Relaxed surfaces of Na3Ti4O8 (R-3m)

Miller indices refer to the conventional cell with roughly a = 6.0 Å, c = 16.6 Å. A slab's termination, or an adsorbate's site, needn't be the most stable one. Unless it was free, the lattice is the bulk crystal's, which may come from another functional.

A (0001) slab (12 Na, 32 O and 16 Ti atoms, net moment 0.7 μB), relaxed in r2SCAN:
60
Lattice="5.9667 0 0 0 10.3346 0 0 0 25.7752" pbc="T T F"
Na 4.432 2.593 7.51
Na 1.455 4.526 7.466
Na 4.352 7.759 7.532
O 4.465 0.908 9.044
O 5.859 8.619 9.04
O 2.901 3.497 9.107
O 5.913 3.492 9.065
O 4.436 6.059 9.066
O 2.953 8.608 9.124
O 1.42 0.9 9.16
O 1.477 6.023 9.192
Ti 2.941 1.669 10.08
Ti 5.952 1.809 10.144
Ti 4.395 4.403 10.122
Ti 5.965 6.957 10.073
Ti 1.431 9.418 10.074
Ti 4.398 9.586 10.106
Ti 2.964 6.871 10.211
Ti 1.388 4.24 10.299
O 2.928 0.028 11.214
O 4.411 2.569 11.158
O 5.892 5.217 11.227
O 4.469 7.726 11.185
O 1.415 7.772 11.228
O 5.898 10.322 11.227
O 1.496 2.563 11.286
O 2.932 5.178 11.344
Na 1.446 0.808 12.856
Na 4.442 0.859 12.864
Na 3.031 3.445 12.888
Na 4.442 6.032 12.91
Na 1.447 6.081 12.92
Na 5.881 8.612 12.887
O 2.934 1.712 14.433
O 5.892 1.675 14.547
O 1.496 4.325 14.489
O 5.899 6.902 14.547
O 1.415 9.451 14.545
O 4.411 4.321 14.616
O 2.928 6.863 14.561
O 4.468 9.498 14.588
Ti 1.391 2.651 15.479
Ti 2.964 0.016 15.564
Ti 5.953 5.082 15.63
Ti 4.398 2.486 15.654
Ti 2.941 5.218 15.695
Ti 4.399 7.638 15.667
Ti 1.432 7.809 15.7
Ti 5.964 10.27 15.701
O 1.476 0.866 16.581
O 1.42 5.99 16.612
O 2.955 8.615 16.649
O 4.435 0.83 16.709
O 2.904 3.392 16.669
O 5.914 3.398 16.709
O 4.465 5.984 16.729
O 5.859 8.604 16.731
Na 1.456 2.352 18.317
Na 4.437 4.306 18.271
Na 4.354 9.463 18.253

A (0001) slab (6 Na, 16 O and 8 Ti atoms, net moment 1.5 μB), relaxed in r2SCAN with the first 11 atoms held:
30
Lattice="5.9667 0 0 -2.9833 5.1673 0 0 0 24.1676" pbc="T T F"
Na 2.983 0 11.28
Na -1.492 2.584 11.28
Na 1.492 2.584 11.28
O 1.517 0.876 12.95
O 4.449 0.876 12.95
O 0 3.445 12.888
O 2.983 3.415 12.95
Ti 0 1.722 14.019
Ti 2.983 1.722 14.019
Ti -1.492 4.306 14.019
Ti 1.492 4.306 14.019
O 0 0 7.616
O 2.983 0 7.603
O -1.492 2.583 7.603
O 1.492 2.583 7.603
Ti 0 3.445 8.37
Ti 1.472 0.85 8.568
Ti 4.495 0.85 8.568
Ti 2.983 3.468 8.568
O 0 1.764 9.612
O -1.456 4.285 9.612
O 1.456 4.285 9.612
O 2.983 1.722 9.701
O 2.983 0.026 15.111
O 1.514 2.571 15.111
O 4.453 2.571 15.111
O 0 0 15.169
Na 1.494 0.862 16.734
Na 4.473 0.862 16.734
Na 2.983 3.443 16.734

A (01-12) slab (18 Na, 48 O and 24 Ti atoms), relaxed in r2SCAN with the first 30 atoms held:
90
Lattice="5.9667 0 0 0 12.9416 0 0 0 26.0881" pbc="T T F"
O 1.466 0.871 11.784
O 4.501 0.871 11.784
O 1.466 7.342 11.784
O 4.501 7.342 11.784
Na 0 2.751 11.932
Ti 0 5.986 11.932
Ti 2.983 5.986 11.932
Na 0 9.222 11.932
Ti 0 12.457 11.932
Ti 2.983 12.457 11.932
O 1.466 4.631 12.079
O 4.501 4.631 12.079
O 1.466 11.102 12.079
O 4.501 11.102 12.079
O 0 5.99 13.934
O 0 12.461 13.934
O 2.983 6.027 13.992
O 2.983 12.498 13.992
Na 1.492 1.375 14.119
Na 4.475 1.375 14.119
Ti 1.492 4.611 14.119
Ti 4.475 4.611 14.119
Na 1.492 7.846 14.119
Na 4.475 7.846 14.119
Ti 1.492 11.082 14.119
Ti 4.475 11.082 14.119
O 0 3.195 14.246
O 0 9.666 14.246
O 2.983 3.232 14.304
O 2.983 9.703 14.304
Na 2.983 5.54 7.274
Na 2.983 12.011 7.274
O 1.544 3.543 7.407
O 4.423 3.543 7.407
O 1.544 10.014 7.407
O 4.423 10.014 7.407
O 1.54 0.987 7.721
O 4.427 0.987 7.721
Ti 2.983 2.327 7.745
Ti 0 2.421 7.651
O 1.54 7.458 7.721
O 4.427 7.458 7.721
Ti 2.983 8.798 7.745
Ti 0 8.892 7.651
O 0 2.284 9.624
O 2.983 2.288 9.604
O 0 8.755 9.624
O 2.983 8.759 9.604
Ti 1.479 0.823 9.743
Ti 4.488 0.823 9.743
Ti 1.479 7.293 9.743
Ti 4.488 7.293 9.743
Na 1.503 4.144 9.765
Na 4.464 4.144 9.765
O 2.983 5.935 9.83
Na 1.503 10.615 9.765
Na 4.464 10.615 9.765
O 2.983 12.406 9.83
O 0 5.937 9.903
O 0 12.408 9.903
O 1.5 4.591 16.172
O 4.467 4.591 16.172
O 1.5 11.062 16.172
O 4.467 11.062 16.172
Ti 0 3.209 16.348
Ti 2.983 3.267 16.303
Na 2.983 6.427 16.276
Ti 0 9.68 16.348
Ti 2.983 9.738 16.303
Na 2.983 12.897 16.276
O 1.524 1.825 16.397
O 4.443 1.825 16.397
O 1.524 8.296 16.397
O 4.443 8.296 16.397
Ti 1.466 1.766 18.304
Ti 4.501 1.766 18.304
Ti 1.466 8.236 18.304
Ti 4.501 8.236 18.304
O 2.983 3.136 18.42
O 0 3.219 18.42
O 2.983 9.607 18.42
O 0 9.69 18.42
O 2.983 0.498 18.561
Na 1.452 5.099 18.574
Na 4.515 5.099 18.574
O 2.983 6.969 18.561
Na 1.452 11.569 18.574
Na 4.515 11.569 18.574
O 0 0.583 18.789
O 0 7.054 18.789
